Relaxed surfaces of SrCeO3 (Pnma)

Miller indices refer to the conventional cell with roughly a = 6.2 Å, b = 8.6 Å, c = 6.0 Å. A slab's termination, or an adsorbate's site, needn't be the most stable one. Unless it was free, the lattice is the bulk crystal's, which may come from another functional.

A (010) slab (8 Ce, 24 O and 8 Sr atoms), relaxed in r2SCAN with the first 20 atoms held:
40
Lattice="6.0088 0 0 0 6.1714 0 0 0 31.1359" pbc="T T F"
O 0.654 0.284 12.09
Sr 5.924 2.79 12.09
O 2.35 3.369 12.09
Sr 3.089 5.875 12.09
O 4.216 1.246 13.733
O 4.797 4.332 13.733
Ce 0 0 14.24
Ce 3.004 3.086 14.24
O 1.212 1.84 14.746
O 1.793 4.925 14.746
Sr 2.92 0.296 16.39
O 3.659 2.802 16.39
Sr 0.084 3.382 16.39
O 5.355 5.888 16.39
O 1.212 1.84 18.033
O 1.793 4.925 18.033
Ce 0 0 18.54
Ce 3.004 3.086 18.54
O 4.216 1.246 19.046
O 4.797 4.332 19.046
O 3.601 2.752 7.873
O 5.412 5.838 7.873
Sr 3.136 0.354 8.006
Sr 5.877 3.44 8.006
O 1.152 1.872 9.39
O 1.853 4.958 9.39
Ce 2.974 3.084 9.908
Ce 0.03 6.169 9.908
O 4.11 1.111 10.325
O 4.903 4.197 10.325
O 0.612 0.241 20.714
O 2.392 3.326 20.714
Sr 5.914 2.833 20.778
Sr 3.1 5.919 20.778
O 4.334 1.399 22.328
O 4.679 4.485 22.328
Ce 0.065 0.007 22.796
Ce 2.939 3.093 22.796
O 1.206 1.88 23.058
O 1.798 4.966 23.058

A (100) slab (8 Ce, 24 O and 8 Sr atoms), relaxed in r2SCAN:
40
Lattice="6.0088 0 0 0 8.5996 0 0 0 27.3293" pbc="T T F"
O 1.052 4.43 8.214
O 1.052 8.47 8.214
O 3.646 6.45 8.72
Sr 0.151 2.15 8.986
Ce 2.899 4.38 9.052
Ce 2.899 8.519 9.052
O 2.562 2.15 9.276
Sr 0.007 6.45 9.266
O 4.77 0.446 10.263
O 4.77 3.854 10.263
O 1.872 4.786 10.962
O 1.872 8.114 10.962
Sr 3.13 2.15 11.788
O 5.358 6.45 11.826
Ce 6.005 4.323 12.105
Ce 6.005 8.577 12.105
O 0.635 2.15 12.244
Sr 2.932 6.45 12.482
O 4.229 0.495 13.372
O 4.229 3.805 13.372
O 1.225 4.795 13.957
O 1.225 8.104 13.957
Sr 5.936 2.15 14.847
O 3.639 6.45 15.085
Ce 3 0.023 15.224
Ce 3 4.277 15.224
O 2.354 2.15 15.504
Sr 0.126 6.45 15.541
O 4.876 0.486 16.367
O 4.876 3.814 16.367
O 1.765 4.746 17.066
O 1.765 8.154 17.066
Sr 3.011 2.15 18.063
O 5.567 6.45 18.053
Ce 5.904 0.08 18.277
Ce 5.904 4.219 18.277
Sr 3.155 6.45 18.343
O 0.642 2.15 18.609
O 4.056 0.13 19.115
O 4.056 4.17 19.115

A (121) slab (16 Ce, 48 O and 16 Sr atoms), relaxed in r2SCAN:
80
Lattice="8.6135 0 0 -0.2298 12.1693 0 0 0 27.3665" pbc="T T F"
O 7.97 10.462 8.085
O 4.156 1.971 8.253
O 8.434 3.991 8.339
O 4.392 8.067 8.286
O 2.201 5.727 8.518
Sr 2.181 3.216 9.034
Sr 6.274 3.144 9.135
Ce 0.085 5.885 9.081
Ce -0.151 12.072 9.095
Ce 4.419 0.16 9.158
Ce 4.234 6.244 9.161
O 2.1 11.578 9.223
Sr 6.522 8.951 9.292
O 6.593 0.689 9.386
Sr 2.359 9.137 9.356
O 6.479 6.039 9.506
O 0.243 7.97 10.043
O 4.058 4.28 10.321
O 4.675 10.375 10.31
O 0.781 1.69 10.451
O 3.591 7.395 10.926
O 8.173 10.974 11.007
O 0.454 4.953 11.061
O 4.159 1.087 11.159
O 6.575 3.058 11.578
O 6.461 8.391 11.923
Sr 2.045 0.029 11.988
Sr 6.49 0.158 11.966
Sr 6.786 5.894 12.142
Ce -0.025 9.054 12.103
O 2.132 9.7 12.128
Ce 0.142 3.016 12.161
Ce 4.426 3.07 12.217
Ce 4.344 9.13 12.168
Sr 2.361 5.886 12.42
O 2.283 3.198 12.84
O 8.388 1.132 13.301
O 4.706 5.053 13.288
O 0.429 7.218 13.309
O 4.974 10.808 13.492
O 8.061 4.377 13.875
O 4.877 1.883 14.066
O 3.993 7.967 14.057
O 8.329 10.132 14.079
O 2.139 11.987 14.527
Sr 2.061 9.299 14.947
Ce -0.004 12.115 15.15
Ce 4.509 0 15.205
O 2.29 5.485 15.239
Ce 0.078 6.055 15.198
Sr 6.249 9.291 15.225
Ce 4.446 6.131 15.263
Sr 6.775 2.857 15.4
Sr 2.606 2.987 15.378
O 6.574 6.794 15.443
O 6.46 12.127 15.788
O 0.492 1.928 16.208
O 3.967 10.232 16.305
O 4.862 4.211 16.36
O 0.831 7.79 16.441
O 3.871 1.325 16.916
O 0.363 10.905 17.046
O 8.36 4.81 17.056
O 4.179 7.215 17.323
O 6.556 9.146 17.86
O 6.672 2.327 17.98
Sr 2.063 6.049 18.011
O 2.322 3.607 18.144
Sr 6.514 6.234 18.075
Ce 0.233 2.856 18.208
Ce 0.188 8.941 18.206
Sr 6.761 12.041 18.232
Ce 4.572 3.113 18.271
Ce 4.337 9.3 18.286
Sr 2.24 11.969 18.333
O 2.22 9.458 18.848
O 4.601 11.194 19.027
O 0.496 1.045 19.114
O 0.03 7.118 19.08
O 5.066 4.723 19.282

A (001) slab (8 Ce, 24 O and 8 Sr atoms), relaxed in r2SCAN:
40
Lattice="6.1714 0 0 0 8.5996 0 0 0 27.0168" pbc="T T F"
O 4.089 4.355 8.224
O 4.089 8.532 8.224
O 0.378 2.144 8.349
Sr 2.855 2.144 8.788
Sr 2.887 6.444 8.95
Ce 5.979 0.067 8.996
Ce 5.979 4.221 8.996
O 0.342 6.444 9.113
O 1.768 0.368 10.224
O 1.768 3.92 10.224
O 5.084 0.406 10.938
O 5.084 3.882 10.938
O 3.449 6.444 11.288
Sr 0.354 2.144 11.951
Ce 3.122 4.303 11.976
Sr 5.949 6.444 12.036
Ce 3.122 8.584 11.976
O 2.854 2.144 12.601
O 1.317 4.841 13.227
O 1.317 8.046 13.227
O 4.403 4.841 13.756
O 4.403 8.046 13.756
O 5.94 2.144 14.381
Sr 2.863 6.444 14.946
Sr 3.44 2.144 15.031
Ce 0.036 4.303 15.006
Ce 0.036 8.584 15.006
O 0.363 6.444 15.694
O 1.998 0.406 16.044
O 1.998 3.882 16.044
O 4.854 0.368 16.758
O 4.854 3.92 16.758
O 3.428 6.444 17.869
Ce 2.894 0.067 17.987
Ce 2.894 4.221 17.987
Sr 5.973 6.444 18.033
Sr 5.941 2.144 18.194
O 3.463 2.144 18.633
O 1.003 4.355 18.758
O 1.003 8.532 18.758

A (101) slab (12 Ce, 36 O and 12 Sr atoms), relaxed in r2SCAN with the first 20 atoms held:
60
Lattice="8.5996 0 0 0 8.6135 0 0 0 27.2766" pbc="T T F"
Sr 6.45 6.326 12.095
Sr 6.45 2.137 12.216
O 4.806 4.435 12.363
O 8.093 4.435 12.363
O 0.507 7.911 12.361
O 3.793 7.911 12.361
Sr 2.15 1.595 12.508
Sr 2.15 6.019 12.629
O 2.15 3.709 13.848
O 4.806 1.819 14.1
O 8.093 1.819 14.1
O 6.45 7.609 14.244
Ce 0 3.962 14.515
Ce 4.3 3.962 14.515
Ce 0 8.269 14.515
Ce 4.3 8.269 14.515
O 2.15 0.315 14.786
O 0.507 6.105 14.93
O 3.793 6.105 14.93
O 6.45 4.215 15.181
O 4.875 0.137 8.102
O 8.025 0.137 8.102
Sr 6.45 1.913 8.065
O 0.525 3.812 8.141
O 3.775 3.812 8.141
Sr 6.45 6.867 8.075
Sr 2.15 5.775 8.307
Sr 2.15 1.923 8.429
O 2.15 8.056 9.379
O 4.843 6.239 9.768
O 8.057 6.239 9.768
O 6.45 3.347 9.961
Ce 4.315 4.073 10.198
Ce 8.585 4.073 10.198
Ce 0.045 8.371 10.169
Ce 4.255 8.371 10.169
O 2.15 4.795 10.489
O 0.589 1.905 10.551
O 3.711 1.905 10.551
O 6.45 0.06 10.77
Sr 6.45 1.938 16.469
Sr 6.45 6.259 16.618
O 0.452 3.485 16.676
O 3.848 3.485 16.676
O 4.816 8.598 16.691
O 8.084 8.598 16.691
Sr 2.15 5.881 16.886
Sr 2.15 1.644 16.978
O 4.469 6.03 18.257
O 8.43 6.03 18.257
O 2.15 8.01 18.268
O 6.45 3.636 18.373
Ce 0.01 3.861 18.762
Ce 4.29 3.861 18.762
Ce 4.351 8.2 18.773
Ce 8.548 8.2 18.773
O 0.322 1.715 18.95
O 3.978 1.715 18.95
O 2.15 4.258 18.966
O 6.45 8.195 19.255
